Relaxed structures: I4/mmm TaNi2(001) on C2/m Al2O3(100)

8 cells of TaNi2(001) on 5 of Al2O3(100), with [010] along [011]; the film is strained by +3.5% and +0.0% in the plane and −1.0% along its normal. The learned potential PET-MAD placed the film on the substrate, for up to three pairs of terminations. DFT then relaxed up to 6 Å on each side of the interface, with the rest of the substrate held and the rest of the film rigid, and the same atoms of each slab alone.

The interface (80 Al, 48 Ni, 120 O and 24 Ta atoms), relaxed in r2SCAN+rVV10:
272
Lattice="2.9028 5.6097 0 -11.6114 5.6097 0 0 0 48" pbc="T T F"
O -1.451 1.139 7.417
O -7.258 4.311 7.441
O -4.355 4.311 7.441
O -1.452 4.311 7.441
O 1.451 4.311 7.441
O -10.16 6.749 7.417
O -7.257 6.749 7.417
O -4.354 6.749 7.417
O -1.451 6.749 7.417
O -7.258 9.92 7.441
Al -8.708 5.534 7.675
Al -5.805 5.534 7.675
Al -2.902 5.534 7.675
Al 0 5.534 7.675
Al -8.708 11.144 7.675
Al -4.354 2.719 8.255
Al -1.451 2.719 8.255
Al -10.159 8.329 8.255
Al -7.256 8.329 8.255
Al -4.354 8.329 8.255
O -2.902 2.703 9.27
O 0.001 2.703 9.27
O -8.708 8.312 9.27
O -5.805 8.312 9.27
O -2.902 8.312 9.27
O -8.708 5.559 9.494
O -5.805 5.559 9.494
O -2.902 5.559 9.494
O 0.001 5.559 9.494
O -8.708 11.168 9.494
Al -10.159 5.522 10.461
Al -7.256 5.522 10.461
Al -4.354 5.522 10.461
Al -1.451 5.522 10.461
Al 1.452 5.522 10.461
Al -2.902 2.798 11.152
Al 0.001 2.798 11.152
O -7.256 3.965 11.244
O -4.354 3.965 11.244
O -1.451 3.965 11.244
O 1.452 3.965 11.244
Al -8.708 8.408 11.152
Al -5.805 8.408 11.152
Al -2.902 8.408 11.152
O -7.256 9.575 11.244
O -1.451 1.454 11.35
O -10.159 7.064 11.35
O -7.256 7.064 11.35
O -4.353 7.064 11.35
O -1.451 7.064 11.35
O -2.903 2.636 13.098
O 0 2.636 13.098
O -8.709 8.245 13.098
O -5.806 8.245 13.098
O -2.903 8.245 13.098
O 0 0.106 13.226
O -8.709 5.715 13.226
O -5.806 5.715 13.226
O -2.903 5.715 13.226
O 0 5.715 13.226
Al -1.451 1.284 13.268
Al -10.16 6.894 13.268
Al -7.257 6.894 13.268
Al -4.354 6.894 13.268
Al -1.451 6.894 13.268
Al -5.806 4.162 14.036
Al -2.903 4.162 14.036
Al 0 4.162 14.036
Al -8.709 9.772 14.036
Al -5.806 9.772 14.036
O -7.257 4.113 15.018
O -4.354 4.113 15.018
O -1.451 4.113 15.018
O 1.451 4.113 15.018
O -7.257 9.722 15.018
O -1.451 1.406 15.127
O -10.16 7.016 15.127
O -7.257 7.016 15.127
O -4.354 7.016 15.127
O -1.451 7.016 15.127
Al 0 1.357 16.108
Al -8.709 6.966 16.108
Al -5.806 6.966 16.108
Al -2.903 6.966 16.108
Al 0 6.966 16.108
Al -7.257 4.235 16.876
Al -4.354 4.235 16.876
Al -1.451 4.235 16.876
Al 1.451 4.235 16.876
O -8.709 5.413 16.918
O -5.806 5.413 16.918
O -2.903 5.413 16.918
O 0 5.413 16.918
Al -7.257 9.845 16.876
O -8.709 11.023 16.918
O -5.806 2.883 17.046
O -2.903 2.883 17.046
O 0 2.883 17.046
O -8.709 8.493 17.046
O -5.806 8.493 17.046
O -7.257 4.061 18.8
O -4.354 4.061 18.8
O -1.451 4.061 18.8
O 1.451 4.061 18.8
O -7.257 9.671 18.8
O -1.451 1.531 18.928
O -10.16 7.141 18.928
O -7.257 7.141 18.928
O -4.354 7.141 18.928
O -1.451 7.141 18.928
Al -2.903 2.709 18.97
Al 0 2.709 18.97
Al -8.709 8.319 18.97
Al -5.806 8.319 18.97
Al -2.903 8.319 18.97
Al -10.16 5.587 19.738
Al -7.257 5.587 19.738
Al -4.354 5.587 19.738
Al -1.451 5.587 19.738
Al 1.451 5.587 19.738
O -8.709 5.538 20.719
O -5.806 5.538 20.719
O -2.903 5.538 20.719
O 0 5.538 20.719
O -8.709 11.148 20.719
O -5.806 2.831 20.828
O -2.903 2.831 20.828
O 0 2.831 20.828
O -8.709 8.441 20.828
O -5.806 8.441 20.828
Al -4.354 2.782 21.81
Al -1.451 2.782 21.81
Al -10.16 8.391 21.81
Al -7.257 8.391 21.81
Al -4.354 8.392 21.81
Al 0 0.05 22.578
O -1.451 1.228 22.62
Al -8.709 5.66 22.578
Al -5.806 5.66 22.578
Al -2.903 5.66 22.578
Al 0 5.66 22.578
O -10.16 6.838 22.62
O -7.257 6.838 22.62
O -4.354 6.838 22.62
O -1.451 6.838 22.62
O -7.257 4.308 22.748
O -4.354 4.308 22.748
O -1.451 4.308 22.748
O 1.451 4.308 22.748
O -7.257 9.918 22.748
O -8.715 5.487 24.513
O -5.805 5.491 24.508
O -2.9 5.477 24.498
O 0.003 5.486 24.519
O -8.711 11.099 24.511
O -5.812 2.963 24.608
O -2.905 2.95 24.619
O 0.008 2.954 24.628
O -8.707 8.558 24.626
Al -7.261 4.139 24.672
Al -4.356 4.13 24.664
Al -1.449 4.122 24.668
Al 1.459 4.129 24.679
O -5.811 8.569 24.653
Al -7.266 9.742 24.682
Al -2.901 1.407 25.449
Al 0.002 1.406 25.45
Al -2.904 7.017 25.4
Al -8.713 7.015 25.455
Al -5.81 7.013 25.459
O -1.446 1.415 26.435
O -7.266 6.945 26.44
O -10.164 6.986 26.443
O -4.33 6.96 26.405
O -1.473 7.002 26.404
O -4.356 4.232 26.53
O -1.458 4.216 26.532
O 1.474 4.239 26.546
O -7.25 4.259 26.536
O -7.286 9.859 26.547
Al -5.801 4.225 27.515
Al -2.908 4.202 27.51
Al 0.006 4.238 27.503
Al -5.815 9.803 27.499
Al -8.711 9.829 27.577
Al -1.506 1.418 28.304
O -0.018 5.788 28.308
Al -10.159 7.018 28.309
Al -7.207 7.007 28.313
Al -4.348 7.049 28.257
Al -1.461 6.975 28.258
O -5.787 8.236 28.262
O -0.022 0.188 28.438
O -2.949 2.667 28.398
O 0.043 2.722 28.436
O -5.757 5.747 28.429
O -2.869 5.724 28.428
O -8.698 8.235 28.384
O -2.932 8.291 28.395
O -8.768 5.691 28.466
Ni 0.633 3.277 30.433
Ni -6.345 3.355 30.442
Ni -9.307 5.123 30.435
Ni -2.358 5.055 30.431
Ni -0.584 0.681 30.529
Ni -3.556 2.227 30.515
Ni -5.146 6.189 30.517
Ni -8.063 7.69 30.563
Ta 0.014 5.626 31.599
Ta -5.796 8.392 31.616
Ta -1.428 2.805 31.724
Ta -7.255 5.596 31.739
Ta -2.892 7.009 31.747
Ta -8.695 9.802 31.727
Ta -4.343 4.204 31.806
Ta -10.146 7.007 31.845
Ni -0.81 0.681 32.999
Ni -3.59 2.058 32.998
Ni -6.57 3.478 32.968
Ni 0.743 3.569 32.955
Ni -9.431 4.842 32.958
Ni -2.103 4.924 32.956
Ni -5.092 6.349 33.002
Ni -7.883 7.72 33.026
Ni -8.7 9.815 34.244
Ni -1.412 2.816 34.251
Ni -4.34 4.203 34.264
Ni -7.272 5.584 34.259
Ni -0.01 5.591 34.251
Ni -10.153 7.01 34.288
Ni -2.888 7.006 34.265
Ni -5.77 8.429 34.255
Ta -0.714 0.697 35.561
Ta -3.617 2.099 35.561
Ta -6.52 3.502 35.561
Ta 0.738 3.502 35.561
Ta -9.422 4.904 35.561
Ta -2.165 4.904 35.561
Ta -5.068 6.306 35.561
Ta -7.971 7.709 35.561
Ni -1.441 2.801 36.854
Ni -4.344 4.203 36.854
Ni -7.247 5.606 36.854
Ni 0.01 5.606 36.854
Ni -10.15 7.008 36.854
Ni -2.893 7.008 36.854
Ni -5.796 8.411 36.854
Ni -8.698 9.813 36.854
Ni -0.715 0.696 38.11
Ni -3.618 2.099 38.11
Ni -6.521 3.501 38.11
Ni 0.736 3.501 38.11
Ni -9.424 4.903 38.11
Ni -2.167 4.903 38.11
Ni -5.07 6.306 38.11
Ni -7.973 7.708 38.11
Ta -1.446 2.795 39.439
Ta -4.349 4.197 39.439
Ta -7.252 5.6 39.439
Ta 0.005 5.6 39.439
Ta -10.155 7.002 39.439
Ta -2.898 7.002 39.439
Ta -5.801 8.405 39.439
Ta -8.703 9.807 39.439
Ni -0.722 0.692 40.633
Ni -3.624 2.094 40.633
Ni -6.527 3.497 40.633
Ni 0.73 3.497 40.633
Ni -9.43 4.899 40.633
Ni -2.173 4.899 40.633
Ni -5.076 6.301 40.633
Ni -7.979 7.704 40.633

The strained slab of I4/mmm TaNi2(001) alone (48 Ni and 24 Ta atoms), relaxed in r2SCAN+rVV10:
72
Lattice="2.9028 5.6097 0 -11.6114 5.6097 0 0 0 24" pbc="T T F"
Ni -0.732 0.704 6.939
Ni -3.61 2.119 6.939
Ni -6.54 3.508 6.939
Ni 0.744 3.522 6.939
Ni -9.415 4.924 6.939
Ni -2.184 4.912 6.939
Ni -5.06 6.328 6.939
Ni -7.989 7.717 6.939
Ta -1.425 2.818 8.142
Ta -4.369 4.212 8.141
Ta -7.23 5.623 8.141
Ta -0.014 5.615 8.142
Ta -10.174 7.018 8.142
Ta -2.877 7.025 8.142
Ta -5.82 8.42 8.142
Ta -8.682 9.83 8.142
Ni -0.807 0.676 9.453
Ni -3.535 2.148 9.453
Ni -6.611 3.482 9.453
Ni 0.82 3.551 9.453
Ni -2.258 4.883 9.453
Ni -9.341 4.954 9.452
Ni -4.988 6.354 9.452
Ni -8.064 7.688 9.453
Ni -1.368 2.841 10.701
Ni -4.425 4.19 10.702
Ni -7.174 5.646 10.701
Ni -0.071 5.592 10.702
Ni -10.231 6.995 10.702
Ni -2.82 7.048 10.701
Ni -5.876 8.398 10.702
Ni -8.624 9.854 10.701
Ta -0.719 0.711 12.002
Ta -3.622 2.113 12.002
Ta -6.525 3.516 12.002
Ta 0.732 3.516 12.002
Ta -9.428 4.918 12.002
Ta -2.171 4.918 12.002
Ta -5.074 6.321 12.002
Ta -7.976 7.723 12.002
Ni -1.447 2.815 13.295
Ni -4.35 4.218 13.295
Ni -7.253 5.62 13.295
Ni 0.005 5.62 13.295
Ni -10.155 7.022 13.295
Ni -2.898 7.022 13.295
Ni -5.801 8.425 13.295
Ni -8.704 9.827 13.295
Ni -0.721 0.71 14.551
Ni -3.624 2.113 14.551
Ni -6.527 3.515 14.551
Ni 0.731 3.515 14.551
Ni -9.43 4.918 14.551
Ni -2.172 4.918 14.551
Ni -5.075 6.32 14.551
Ni -7.978 7.722 14.551
Ta -1.452 2.809 15.88
Ta -4.355 4.212 15.88
Ta -7.258 5.614 15.88
Ta -0.001 5.614 15.88
Ta -10.16 7.016 15.88
Ta -2.903 7.016 15.88
Ta -5.806 8.419 15.88
Ta -8.709 9.821 15.88
Ni -0.727 0.706 17.074
Ni -3.63 2.108 17.074
Ni -6.533 3.511 17.074
Ni 0.724 3.511 17.074
Ni -9.436 4.913 17.074
Ni -2.178 4.913 17.074
Ni -5.081 6.315 17.074
Ni -7.984 7.718 17.074
